Relaxed structures from a DFT study of Ti(HBr)(NH)Br3 adsorbed on N/Ti-terminated TiN(100)

They can include metastable forms and reference structures, such as a clean host or a free molecule. Learned potentials proposed many of the starting structures, and made any amorphous part.

A slab (Br4H2N49Ti49), relaxed in rev-vdW-DF2 with the first 48 atoms held:
104
Lattice="10.7848 0 0 -4.148 9.9552 0 0 0 25" pbc="T T F"
N 0.01 0 6
Ti 2.084 0.415 6
N 4.158 0.83 6
Ti 6.232 1.244 6
N 8.306 1.659 6
Ti -0.405 2.074 6
N 1.669 2.489 6
Ti 3.743 2.904 6
N 5.817 3.318 6
Ti 7.891 3.733 6
N -0.82 4.148 6
Ti 1.254 4.563 6
N 3.328 4.978 6
Ti 5.402 5.392 6
N 7.476 5.807 6
Ti -1.234 6.222 6
N 0.84 6.637 6
Ti 2.914 7.052 6
N 4.988 7.466 6
Ti 7.062 7.881 6
N -1.649 8.296 6
Ti 0.425 8.711 6
N 2.499 9.126 6
Ti 4.573 9.54 6
Ti 0.01 0 8.115
N 2.084 0.415 8.115
Ti 4.158 0.83 8.115
N 6.232 1.244 8.115
Ti 8.306 1.659 8.115
N -0.405 2.074 8.115
Ti 1.669 2.489 8.115
N 3.743 2.904 8.115
Ti 5.817 3.318 8.115
N 7.891 3.733 8.115
Ti -0.82 4.148 8.115
N 1.254 4.563 8.115
Ti 3.328 4.978 8.115
N 5.402 5.392 8.115
Ti 7.476 5.807 8.115
N -1.234 6.222 8.115
Ti 0.84 6.637 8.115
N 2.914 7.052 8.115
Ti 4.988 7.466 8.115
N 7.062 7.881 8.115
Ti -1.649 8.296 8.115
N 0.425 8.711 8.115
Ti 2.499 9.126 8.115
N 4.573 9.54 8.115
Ti 2.05 0.445 10.215
N 4.156 0.832 10.241
Ti 6.259 1.252 10.221
Ti 3.705 2.893 10.228
N 5.816 3.317 10.244
Ti 7.926 3.707 10.223
Ti 1.238 4.529 10.216
N 3.326 4.976 10.243
Ti 5.41 5.386 10.209
N 7.477 5.803 10.237
Ti -1.232 6.197 10.214
N 0.841 6.635 10.24
Ti 2.914 7.053 10.217
N 4.986 7.468 10.24
Ti 7.057 7.901 10.215
N -1.649 8.299 10.238
Ti 0.421 8.721 10.21
N 2.503 9.128 10.242
Ti 4.589 9.569 10.224
N 0.007 0.01 10.262
N 8.321 1.661 10.272
N 1.661 2.488 10.264
N -0.816 4.137 10.262
Ti -0.395 2.077 10.427
Ti 4.168 0.819 12.226
Ti 5.809 3.329 12.23
Ti 3.332 4.991 12.23
Ti 7.461 5.811 12.221
Ti 0.853 6.656 12.227
Ti 4.974 7.452 12.229
Ti -1.633 8.287 12.22
Ti 2.497 9.114 12.233
N 2.108 0.39 12.311
N 6.204 1.237 12.332
N 7.873 3.747 12.335
N 1.269 4.599 12.315
N -1.24 6.258 12.318
N 7.067 7.844 12.319
N 4.561 9.515 12.339
Ti 8.24 1.645 12.388
N 3.77 2.91 12.373
Ti -0.836 4.23 12.361
N 5.401 5.391 12.373
N 2.914 7.05 12.38
N 0.425 8.712 12.375
Ti 6.659 9.87 12.359
N -0.398 2.075 12.528
Ti 1.724 2.5 12.486
Ti -0.218 2.115 14.523
N 1.591 2.473 14.472
Br 7.983 1.594 15.03
Br -0.854 4.579 15
Br 6.779 9.549 15.004
H 2.332 2.618 15.164
Br 0.06 2.291 17.528
H 0.32 0.893 17.752

A slab (Br4H2N49Ti49), relaxed in rev-vdW-DF2 with the first 48 atoms held:
104
Lattice="10.7848 0 0 -4.148 9.9552 0 0 0 25" pbc="T T F"
N 0.01 0 6
Ti 2.084 0.415 6
N 4.158 0.83 6
Ti 6.232 1.244 6
N 8.306 1.659 6
Ti -0.405 2.074 6
N 1.669 2.489 6
Ti 3.743 2.904 6
N 5.817 3.318 6
Ti 7.891 3.733 6
N -0.82 4.148 6
Ti 1.254 4.563 6
N 3.328 4.978 6
Ti 5.402 5.392 6
N 7.476 5.807 6
Ti -1.234 6.222 6
N 0.84 6.637 6
Ti 2.914 7.052 6
N 4.988 7.466 6
Ti 7.062 7.881 6
N -1.649 8.296 6
Ti 0.425 8.711 6
N 2.499 9.126 6
Ti 4.573 9.54 6
Ti 0.01 0 8.115
N 2.084 0.415 8.115
Ti 4.158 0.83 8.115
N 6.232 1.244 8.115
Ti 8.306 1.659 8.115
N -0.405 2.074 8.115
Ti 1.669 2.489 8.115
N 3.743 2.904 8.115
Ti 5.817 3.318 8.115
N 7.891 3.733 8.115
Ti -0.82 4.148 8.115
N 1.254 4.563 8.115
Ti 3.328 4.978 8.115
N 5.402 5.392 8.115
Ti 7.476 5.807 8.115
N -1.234 6.222 8.115
Ti 0.84 6.637 8.115
N 2.914 7.052 8.115
Ti 4.988 7.466 8.115
N 7.062 7.881 8.115
Ti -1.649 8.296 8.115
N 0.425 8.711 8.115
Ti 2.499 9.126 8.115
N 4.573 9.54 8.115
Ti 2.083 0.415 10.22
N 4.157 0.833 10.241
Ti 6.231 1.264 10.215
N 8.305 1.663 10.241
Ti -0.41 2.079 10.217
N 1.672 2.491 10.243
Ti 3.756 2.928 10.231
Ti 7.867 3.749 10.23
N -0.822 4.15 10.244
Ti 1.272 4.57 10.223
Ti -1.25 6.218 10.223
N 0.84 6.636 10.243
Ti 2.931 7.03 10.229
N 4.99 7.459 10.246
Ti 7.056 7.862 10.23
N -1.652 8.295 10.242
Ti 0.425 8.704 10.217
N 2.499 9.123 10.237
Ti 4.575 9.533 10.219
N -4.138 9.954 10.239
N 5.815 3.323 10.257
N 3.336 4.978 10.257
Ti 5.404 5.382 10.283
N 7.47 5.806 10.258
Ti 0.014 0.01 12.228
Ti 4.152 0.826 12.233
Ti 8.311 1.66 12.231
Ti 1.667 2.487 12.236
Ti -0.818 4.145 12.234
Ti 0.838 6.64 12.234
Ti -1.648 8.3 12.236
Ti 2.491 9.13 12.218
N 6.236 1.217 12.322
Ti 5.822 3.291 12.328
N 7.905 3.723 12.35
N 1.236 4.56 12.345
Ti 3.317 4.974 12.334
Ti 7.49 5.808 12.333
N -1.217 6.228 12.347
Ti 4.988 7.482 12.27
N 2.083 0.416 12.381
N -0.405 2.075 12.38
N 3.733 2.886 12.351
N 5.403 5.395 12.446
N 2.907 7.068 12.363
N 7.065 7.902 12.358
N 0.425 8.712 12.38
N 4.57 9.551 12.36
Br 5.947 2.713 15.051
Br 2.979 4.959 15.073
Br 7.776 5.957 15.072
H 3.537 7.785 15.342
Br 4.987 7.875 15.276
Ti 5.46 5.071 15.632
N 5.45 5.09 17.303
H 5.458 5.032 18.323
